Relaxed structures: I4/mmm In(001) on Fd-3m LuIr2(100)

5 cells of In(001) on 2 of LuIr2(100), with [2-10] along [001]; the film is strained by +0.5% and +0.5% in the plane and −0.8% along its normal. The learned potential PET-MAD placed the film on the substrate, for up to three pairs of terminations. DFT then relaxed up to 6 Å on each side of the interface, with the rest of the substrate held and the rest of the film rigid, and the same atoms of each slab alone.

The interface (In25Ir28Lu14), relaxed in r2SCAN+rVV10:
67
Lattice="5.2542 5.2542 0 -5.2542 5.2542 0 0 0 36" pbc="T T F"
Ir -2.622 6.09 6.521
Ir 2.632 6.09 6.521
Lu 0 5.191 7.116
Lu 0 10.446 7.116
Ir -1.367 2.583 7.994
Ir 1.376 2.581 7.993
Ir -1.367 7.837 7.994
Ir 1.376 7.835 7.993
Lu -2.625 5.152 8.959
Lu 2.629 5.152 8.959
Ir 0.004 1.331 9.826
Ir 0.004 3.95 9.777
Ir 0.004 6.586 9.826
Ir 0.004 9.205 9.777
Lu -2.625 7.843 10.757
Lu 2.629 7.843 10.757
Ir -3.941 5.254 11.679
Ir -1.314 5.254 11.679
Ir 1.314 5.254 11.679
Ir 3.941 5.254 11.679
Lu 0 2.627 12.608
Lu 0 7.881 12.608
Ir -2.64 3.924 13.523
Ir 2.631 3.923 13.537
Ir -2.633 6.533 13.557
Ir 2.631 6.532 13.557
Lu 0.032 5.242 14.449
Lu -5.22 5.235 14.451
Ir -1.3 2.65 15.384
Ir 1.327 2.617 15.406
Ir -1.296 7.86 15.402
Ir 1.332 7.854 15.401
Lu -2.533 5.238 16.281
Lu 2.712 5.23 16.281
Ir 0.033 1.241 17.173
Ir 0.104 6.501 17.23
Ir 0.101 9.177 17.244
Ir 0.101 3.928 17.271
Lu -2.508 2.602 18.067
Lu -2.514 7.86 18.081
Ir -3.666 5.314 18.991
Ir 1.585 5.243 19.089
In -1.12 5.234 19.475
In 4.146 5.164 19.468
In 0.243 2.562 19.812
In 0.302 7.905 19.859
In 2.579 6.952 21.452
In -3.106 5.944 21.63
In 2.017 3.975 21.832
In -0.986 3.868 22.684
In -0.644 7.385 22.746
In 4.815 5.28 22.866
In -0.798 1.932 25.279
In 3.405 4.034 25.279
In 0.253 5.085 25.279
In -2.9 6.135 25.279
In 1.304 8.237 25.279
In 1.305 2.978 27.617
In -1.848 4.028 27.617
In -5 5.079 27.617
In 2.356 6.13 27.617
In -0.797 7.181 27.617
In -0.797 1.931 29.955
In 3.407 4.032 29.955
In 0.254 5.083 29.955
In -2.898 6.134 29.955
In 1.305 8.236 29.955

The strained slab of I4/mmm In(001) alone (In25), relaxed in r2SCAN+rVV10:
25
Lattice="5.2542 5.2542 0 -5.2542 5.2542 0 0 0 22.4" pbc="T T F"
In -0.869 1.81 6.446
In 3.327 3.924 6.449
In 0.175 4.975 6.444
In -2.973 6.02 6.431
In 1.241 8.118 6.454
In 1.243 2.876 8.841
In -1.904 3.936 8.845
In -0.861 7.088 8.841
In 0.197 10.235 8.841
In 2.293 6.031 8.851
In -0.821 1.87 11.207
In 3.382 3.972 11.207
In 0.23 5.023 11.207
In -2.923 6.074 11.207
In 1.281 8.175 11.207
In 1.282 2.916 13.545
In -1.871 3.967 13.545
In 2.333 6.069 13.545
In -0.82 7.119 13.545
In 0.231 10.272 13.545
In -0.82 1.869 15.883
In 3.384 3.971 15.883
In 0.231 5.022 15.883
In -2.922 6.072 15.883
In 1.282 8.174 15.883

The interface (In25Ir28Lu14), relaxed in r2SCAN+rVV10:
67
Lattice="5.2542 5.2542 0 -5.2542 5.2542 0 0 0 38.4" pbc="T T F"
Lu -0.013 2.625 7.652
Lu -0.013 7.879 7.652
Ir -2.623 4.031 8.394
Ir 2.631 4.031 8.394
Ir -2.625 6.47 8.396
Ir 2.629 6.47 8.396
Lu -0.009 5.251 9.442
Lu 5.246 5.251 9.442
Ir -1.341 2.628 10.233
Ir 1.318 2.627 10.211
Ir -1.341 7.883 10.233
Ir 1.318 7.881 10.211
Lu -2.634 5.252 11.216
Lu 2.621 5.252 11.216
Ir 0.002 1.31 12.086
Ir 0.001 3.935 12.09
Ir 0.002 6.564 12.086
Ir 0.001 9.189 12.09
Lu -2.627 2.627 13.027
Lu 2.627 2.627 13.027
Ir -3.941 5.254 13.956
Ir -1.314 5.254 13.956
Ir 1.314 5.254 13.956
Ir 3.941 5.254 13.956
Lu -0.006 2.609 14.89
Lu -0.003 7.885 14.895
Ir -2.682 3.949 15.803
Ir 2.633 3.945 15.814
Ir -2.55 6.57 15.835
Ir 2.61 6.563 15.787
Lu -0.009 5.249 16.726
Lu -0.026 10.48 16.786
Ir -1.373 2.638 17.63
Ir 1.256 2.594 17.589
Ir 1.261 7.829 17.652
Ir -1.351 7.951 17.802
Lu -2.631 5.264 18.531
Lu 2.593 5.248 18.564
Ir -0.096 1.185 19.397
Ir -0.013 3.946 19.424
Ir -0.046 6.433 19.477
Ir 0.28 9.137 19.711
In 2.35 2.627 20.28
In -2.434 2.697 20.309
In 3.805 5.437 21.628
In -3.626 5.373 21.656
In 0.297 4.681 21.958
In -0.098 7.672 21.965
In 2.839 3.388 23.628
In 0.162 1.862 23.694
In 1.992 6.715 23.907
In -2.054 4.559 23.973
In -1.049 2.718 26.313
In 3.154 4.819 26.313
In 0.002 5.87 26.313
In -3.151 6.921 26.313
In 1.053 9.023 26.313
In 0.003 0.611 28.651
In 1.054 3.763 28.651
In -2.099 4.814 28.651
In 2.105 6.916 28.651
In -1.048 7.967 28.651
In -1.048 2.716 30.989
In 3.156 4.818 30.989
In 0.003 5.869 30.989
In -3.149 6.92 30.989
In 1.054 9.021 30.989

The interface (In25Ir28Lu14), relaxed in r2SCAN+rVV10:
67
Lattice="5.2542 5.2542 0 -5.2542 5.2542 0 0 0 35.84" pbc="T T F"
Ir -2.627 4.011 6.535
Ir 2.627 4.011 6.535
Ir -2.631 6.49 6.533
Ir 2.623 6.49 6.533
Lu -0.005 5.254 7.201
Lu 5.249 5.254 7.201
Ir -1.311 2.627 8.272
Ir 1.302 2.626 8.262
Ir -1.311 7.882 8.272
Ir 1.302 7.88 8.262
Lu -2.631 5.253 9.123
Lu 2.623 5.253 9.123
Ir 0.002 1.295 10.086
Ir 0.001 3.958 10.085
Ir 0.002 6.55 10.086
Ir 0.001 9.213 10.085
Lu 2.627 2.626 11.023
Lu 2.627 7.88 11.023
Ir -3.941 5.254 11.957
Ir -1.314 5.254 11.957
Ir 1.314 5.254 11.957
Ir 3.941 5.254 11.957
Lu 0 2.627 12.886
Lu 0 7.881 12.886
Ir -2.622 3.932 13.813
Ir 2.628 3.924 13.816
Ir -2.634 6.572 13.817
Ir 2.632 6.576 13.825
Lu 0.003 5.252 14.697
Lu -0.004 10.503 14.682
Ir -1.321 2.635 15.723
Ir 1.282 2.627 15.696
Ir -1.323 7.859 15.716
Ir 1.283 7.89 15.679
Lu 2.634 5.248 16.429
Lu -2.63 5.255 16.415
Ir -0.02 1.239 17.534
Ir 0.042 6.508 17.541
Ir -0.037 9.243 17.527
Ir 0.017 3.975 17.582
Lu -2.633 2.681 18.216
Lu -2.671 7.83 18.23
In 1.876 5.287 19.505
In -4.182 5.224 19.718
In -1.342 5.249 19.721
In -0.101 7.861 20.009
In -0.063 2.604 20.118
In 2.751 3.668 21.872
In 3.043 6.812 22.055
In -3.242 6.119 22.503
In -0.245 4.801 22.637
In 0.628 8.512 22.797
In 0.766 2.984 25.076
In -2.387 4.035 25.076
In 4.969 5.085 25.076
In 1.817 6.136 25.076
In -1.336 7.187 25.076
In -1.335 1.927 27.413
In 2.869 4.029 27.413
In -0.284 5.08 27.413
In -3.436 6.131 27.413
In 0.767 8.232 27.413
In 0.767 2.982 29.752
In -2.385 4.033 29.752
In 4.971 5.084 29.752
In 1.818 6.135 29.752
In -1.335 7.186 29.752
